Relaxed structures: VSi2 on InAlAs2(001)

The contact is strained to fit the semiconductor's face, in one or more orientations, and the learned potential PET-MAD chose the terminations. DFT then relaxed each cell, with the semiconductor's middle held.

A periodic cell with two interfaces (Al24As54In24Si63V37), relaxed in r2SCAN:
202
Lattice="-8.3112 0 0 -4.1556 -12.4669 0 3.3853 5.8302 37.4552" pbc="T T T"
As -10.389 -8.311 0
As -6.233 -8.311 0
As -6.233 -4.156 0
As -2.078 -4.156 0
As -6.233 0 0
As -2.078 0 0
In -10.389 -10.389 1.603
In -6.233 -10.389 1.603
In -6.233 -6.233 1.603
In -2.078 -6.233 1.603
In -6.233 -2.078 1.603
In -2.078 -2.078 1.603
As -8.311 -10.389 3.206
As -4.156 -10.389 3.206
As -8.311 -6.233 3.206
As -4.156 -6.233 3.206
As -8.311 -2.078 3.206
As -4.156 -2.078 3.206
Al -8.311 -8.311 4.554
Al -4.156 -8.311 4.554
Al -8.311 -4.156 4.554
Al -4.156 -4.156 4.554
Al -4.156 0 4.554
Al 0 0 4.554
As -6.239 -8.355 5.911
As -10.386 -8.278 5.904
As -6.238 -4.166 5.894
As -2.075 -4.16 5.914
As -6.234 -0.001 5.892
As -2.077 -0.012 5.913
In -10.416 -10.371 7.463
In -6.306 -10.427 7.548
In -6.238 -6.26 7.47
In -2.08 -6.218 7.545
In -6.211 -2.084 7.48
In -2.013 -2.088 7.523
As -8.411 -10.43 9.139
As -4.168 -10.369 9.073
As -8.275 -6.206 9.123
As -4.2 -6.229 9.118
As -8.239 -2.053 9.15
As -4.129 -2.106 9.071
Al -8.478 -8.29 10.444
Al -4.268 -8.309 10.452
Al -8.056 -4.138 10.501
Al -4.073 -4.136 10.457
Al -4.279 -0.08 10.479
Al 0.129 0.064 10.463
As -1.907 -4.247 11.644
As -2.097 0.072 11.656
As -6.397 -8.57 11.765
As -10.568 -8.48 11.817
As -5.999 -4.178 11.987
As -6.245 -0.094 12.024
Si -2.525 -2.388 12.962
Si -9.124 -6.792 13.096
Si -3.571 1.635 13.082
Si -5.625 -7.06 13.531
V -3.208 -6.404 13.586
Si -7.289 -2.945 13.645
V -4.912 -2.202 13.574
V -6.069 2.008 13.554
Si -0.167 1.282 13.719
V -9.196 -4.483 14.004
V -7.61 -8.608 14.072
V -2.143 -0.267 14.127
Si -3.341 -4.078 14.544
Si -10.166 -8.249 14.646
V -5.741 -4.73 14.591
V -7.049 -0.599 14.571
Si -4.643 0.081 14.578
V -4.286 -8.89 14.721
Si -7.586 -6.322 15.019
Si -0.831 -2.159 15.024
Si -2.087 1.999 15.095
Si -1.836 -5.978 15.682
Si -3.294 -1.819 15.686
Si -4.581 2.347 15.692
Si -4.298 -6.618 15.774
Si -5.752 -2.499 15.786
Si -7.057 1.679 15.789
Si -6.166 -8.196 16.248
Si -7.621 -4.047 16.225
Si -0.646 0.093 16.23
V -8.684 -7.812 16.772
Si -4.348 -4.306 16.817
V -1.82 -3.665 16.76
Si -5.725 -0.156 16.829
V -3.186 0.496 16.773
Si -2.945 -8.451 16.866
V -6.226 -5.935 17.316
V -7.604 -1.783 17.327
V -0.665 2.374 17.344
V -2.918 -6.176 17.945
Si -8.723 -5.524 17.883
Si -1.796 -1.377 17.894
V -5.681 2.118 17.948
Si -3.162 2.784 17.897
V -4.302 -2.049 17.96
Si -4.833 -7.811 18.415
Si -6.229 -3.668 18.389
Si 0.716 0.483 18.407
Si -9.818 -8.079 19.035
Si -7.318 -7.437 18.988
Si -2.889 -3.916 19.035
Si -0.394 -3.28 18.983
Si -4.273 0.224 19.039
Si -1.773 0.869 19
Si -4.774 -5.511 19.552
Si -6.155 -1.367 19.565
Si 0.769 2.785 19.564
V -5.917 -9.306 20.093
Si -1.529 -5.752 20.123
V -7.312 -5.138 20.086
Si -2.89 -1.604 20.149
V -0.37 -0.994 20.103
Si -4.286 2.548 20.128
V -4.767 -3.237 20.625
V -6.154 0.904 20.63
V -3.396 -7.396 20.651
Si -5.926 -7.019 21.16
Si -7.277 -2.869 21.187
Si -0.362 1.281 21.193
V -8.445 -7.669 21.267
V -1.494 -3.487 21.268
V -2.891 0.648 21.276
Si -3.392 -5.09 21.686
Si -4.749 -0.972 21.732
Si -6.168 3.18 21.7
Si -4.468 -8.945 22.247
Si -5.867 -4.757 22.237
Si -8.379 -5.375 22.343
Si -7.212 -0.643 22.255
Si -1.421 -1.208 22.374
Si -2.809 2.935 22.352
Si -2.006 -6.969 22.804
Si -4.708 1.355 22.878
Si -3.275 -2.794 22.988
V -4.542 -6.66 23.263
V 1.074 1.617 23.293
Si -7.057 -7.202 23.431
V -5.803 -2.496 23.403
Si -8.357 -3.063 23.47
Si -1.472 1.103 23.507
V -4.71 3.644 23.9
V -1.877 -4.719 23.951
V -3.276 -0.535 24.018
Si -4.349 -4.493 24.373
Si -5.716 -0.224 24.412
V -1.401 3.437 24.441
V -6.866 -4.953 24.464
V 0.131 -0.71 24.498
Si 1.222 3.457 24.707
V -2.865 -6.727 25.171
As -3.407 1.936 25.201
As -8.696 -6.451 25.3
As -1.778 -2.338 25.257
As -5.363 -6.675 25.683
As -6.697 -2.542 25.674
As -0.008 1.632 25.701
In -3.179 -0.444 26.877
In -2.802 -4.916 27.183
In -2.62 3.742 27.153
In -7.046 -4.668 27.297
In -7.183 -0.372 27.314
In 1.404 4.229 27.447
As -4.889 -4.535 28.824
As -5.009 -0.37 28.798
As -1.064 -0.41 28.751
As -4.735 3.76 28.819
As -0.807 -4.54 28.882
As -0.694 3.738 28.959
Al -9.011 -6.637 30.21
Al -4.89 -6.608 30.226
Al -4.988 -2.464 30.177
Al -0.861 -2.427 30.183
Al -0.79 1.611 30.198
Al -4.91 1.694 30.186
As -7.068 -2.468 31.532
As 1.311 1.665 31.535
As -6.96 -6.624 31.576
As -2.796 -6.64 31.554
As -2.918 -2.479 31.556
As -2.854 1.669 31.565
In -7.004 -4.559 33.157
In -2.848 -4.559 33.157
In -7.004 -0.403 33.157
In -2.848 -0.403 33.157
In -2.848 3.752 33.157
In 1.307 3.752 33.157
As -4.926 -4.559 34.76
As -0.77 -4.559 34.76
As -4.926 -0.403 34.76
As -0.77 -0.403 34.76
As -4.926 3.752 34.76
As -0.77 3.752 34.76
Al -9.082 -6.637 36.107
Al -4.926 -6.637 36.107
Al -4.926 -2.481 36.107
Al -0.77 -2.481 36.107
Al -4.926 1.675 36.107
Al -0.77 1.675 36.107

A periodic cell with two interfaces (Al24As54In24Si77V47), relaxed in r2SCAN:
226
Lattice="-8.3112 0 0 -4.1556 -12.4669 0 -0.9149 5.8144 40.2169" pbc="T T T"
As -10.389 -8.311 0
As -6.233 -8.311 0
As -6.233 -4.156 0
As -2.078 -4.156 0
As -6.233 0 0
As -2.078 0 0
In -10.389 -10.389 1.603
In -6.233 -10.389 1.603
In -10.389 -6.233 1.603
In -6.233 -6.233 1.603
In -6.233 -2.078 1.603
In -2.078 -2.078 1.603
As -8.311 -10.389 3.206
As -4.156 -10.389 3.206
As -8.311 -6.233 3.206
As -4.156 -6.233 3.206
As -8.311 -2.078 3.206
As -4.156 -2.078 3.206
Al -8.311 -8.311 4.554
Al -4.156 -8.311 4.554
Al -8.311 -4.156 4.554
Al -4.156 -4.156 4.554
Al -8.311 0 4.554
Al -4.156 0 4.554
As -10.352 -8.298 5.904
As -6.251 -4.243 5.91
As -2.083 -4.15 5.92
As -6.218 -0.034 5.863
As -2.102 0.032 5.88
As -6.244 -8.267 5.952
In -10.165 -10.429 7.424
In -6.349 -2.137 7.418
In -6.254 -10.377 7.514
In -10.235 -6.235 7.531
In -2.388 -2.033 7.463
In -6.203 -6.236 7.67
As -8.518 -1.83 8.848
As -12.3 -10.309 8.892
As -3.978 -6.165 9.113
As -4.432 -2.063 9.145
As -8.257 -10.433 9.254
As -8.268 -6.215 9.361
Al -8.617 0.189 10.242
Al -3.67 -8.31 10.284
Al -3.852 -4.069 10.543
Al -8.087 -8.298 10.715
Al -4.533 -0.009 10.696
Al -8.824 -2.954 10.95
As -5.71 -9.137 11.479
As -2.348 -0.95 11.525
As -6.096 -4.701 11.563
V -8.434 -5.411 11.87
As -10.182 -9.209 12.042
As -7.097 -0.772 11.972
As -10.807 -5.806 12.59
V -2.343 -3.38 12.688
Si -6.388 -7.061 12.824
V -3.889 -7.742 12.889
Si -4.773 -2.969 12.878
V -0.989 0.801 12.869
Si -3.485 1.222 12.963
V -7.282 -3.26 13.249
V -5.877 0.924 13.317
V -8.809 -7.382 13.361
Si -9.13 -1.572 13.787
V -4.831 -5.294 13.88
V -3.351 -1.037 13.935
Si -11.933 -9.931 13.95
V -6.184 -9.358 13.986
Si -8.723 -9.642 14.423
Si -7.397 -5.518 14.409
Si -5.892 -1.379 14.365
Si -9.197 -3.963 14.782
Si -3.362 -3.402 14.949
Si -7.794 0.217 14.918
Si -10.639 -7.968 14.967
Si -4.825 -7.505 15.079
Si -2 0.805 15.057
Si -5.854 -3.711 15.515
Si -7.272 -7.842 15.603
Si -4.476 0.467 15.559
Si -3.389 -5.617 16.034
V -7.74 -2.084 15.975
Si -1.955 -1.462 16.047
V -6.362 2.093 16.03
Si -4.762 -9.749 16.138
V -9.104 -6.218 16.108
V -5.902 -5.969 16.649
V -4.478 -1.843 16.601
V -3.118 2.341 16.663
Si -7.72 -4.318 17.129
V -10.225 -3.776 17.118
Si -6.348 -0.188 17.128
Si -9.145 -8.487 17.156
V -11.672 -7.869 17.218
V -8.886 0.425 17.188
Si -4.478 -4.114 17.685
Si -3.106 0.035 17.706
Si -5.897 -8.247 17.751
Si -6.358 -2.505 18.221
Si -4.984 1.642 18.24
Si -7.773 -6.651 18.256
Si -10.273 -6.027 18.308
Si -8.858 -1.878 18.254
Si -7.485 2.289 18.29
Si -3.051 -2.254 18.837
Si -4.449 -6.385 18.887
Si -1.673 1.915 18.88
V -6.341 -4.762 19.341
V -4.959 -0.616 19.336
V -7.745 -8.924 19.364
Si -10.25 -8.273 19.393
Si -8.853 -4.118 19.37
Si -7.467 0.036 19.366
V -4.445 -8.667 19.945
V -3.05 -4.509 19.932
V -1.665 -0.368 19.915
Si -4.916 -2.873 20.44
Si -6.312 -7.025 20.468
V -8.839 -6.405 20.5
V -7.453 -2.248 20.47
Si -3.529 1.273 20.453
V -6.064 1.905 20.485
Si -11.374 -6.782 21.018
Si -9.988 -2.632 20.992
Si -8.607 1.521 21.002
Si -4.939 -5.185 21.549
Si -3.551 -1.036 21.53
Si -6.33 -9.345 21.558
Si -8.839 -8.707 21.607
Si -7.447 -4.545 21.593
Si -6.06 -0.392 21.583
Si -11.324 -9.086 22.171
Si -9.931 -4.927 22.179
Si -8.556 -0.777 22.157
V -4.918 -7.454 22.636
V -3.524 -3.303 22.629
V -2.137 0.856 22.636
Si -7.432 -6.789 22.698
Si -6.037 -2.641 22.664
Si -4.654 1.508 22.678
V -9.927 -7.197 23.248
V -7.168 1.113 23.236
V -8.552 -3.039 23.256
Si -11.806 -5.568 23.747
Si -10.433 -1.412 23.731
Si -9.047 2.736 23.747
V -6.041 -4.934 23.84
V -4.655 -0.765 23.793
V -3.296 3.39 23.858
Si -7.167 -1.148 24.283
Si -5.79 2.983 24.323
Si -8.561 -5.316 24.356
Si -11.807 -7.912 24.799
Si -10.428 -3.755 24.827
Si -9.044 0.422 24.831
Si -5.987 -7.248 24.882
Si -4.595 -3.084 24.86
Si -3.218 1.055 24.865
Si -7.152 -3.401 25.408
Si -5.737 0.708 25.503
Si -8.492 -7.55 25.55
V -10.461 -6.047 25.946
V -9.11 -1.838 25.921
V -7.675 2.286 25.938
Si -4.552 -5.341 26.009
Si -3.232 -1.166 26.014
Si -1.811 2.979 26.044
V -7.007 -5.689 26.532
V -5.659 -1.613 26.492
V -4.25 2.549 26.467
Si -10.332 -8.461 26.937
V -4.544 -7.64 26.97
V -3.127 -3.418 27.026
Si -7.58 -0.139 26.99
V -1.839 0.689 27.058
Si -9.125 -4.422 27.182
As -4.343 0.384 27.683
As -6.932 -7.911 27.766
As -5.373 -3.806 27.804
V -7.54 -2.771 27.808
As -9.926 -1.763 28.302
As -8.167 1.671 28.4
As -11.064 -6.833 28.5
In -11.255 -4.291 29.751
In -7.099 -0.854 29.878
In -2.943 3.062 30.024
In -2.752 0.193 30.079
In -7.217 -4.043 30.2
In -7.177 3.57 30.191
As -5 -4.556 31.533
As -4.987 -0.428 31.477
As -9.347 -4.556 31.625
As -4.998 3.681 31.613
As -9.057 -0.399 31.681
As -9.291 3.756 31.685
Al -9.254 -6.662 32.94
Al -5.022 -2.483 32.911
Al -5.048 1.597 32.946
Al -5.085 -6.59 32.955
Al -9.238 -2.479 32.998
Al -9.154 1.664 33.025
As -11.32 -6.655 34.311
As -7.171 -6.642 34.297
As -11.309 -2.489 34.333
As -7.115 -2.497 34.297
As -2.967 1.647 34.316
As -7.087 1.66 34.348
In -11.304 -4.575 35.919
In -7.148 -4.575 35.919
In -7.148 -0.419 35.919
In -2.993 -0.419 35.919
In -7.148 3.737 35.919
In -2.993 3.737 35.919
As -9.226 -4.575 37.522
As -5.071 -4.575 37.522
As -9.226 -0.419 37.522
As -5.071 -0.419 37.522
As -9.226 3.737 37.522
As -5.071 3.737 37.522
Al -9.226 -6.652 38.869
Al -5.071 -6.652 38.869
Al -9.226 -2.497 38.869
Al -5.071 -2.497 38.869
Al -9.226 1.659 38.869
Al -5.071 1.659 38.869
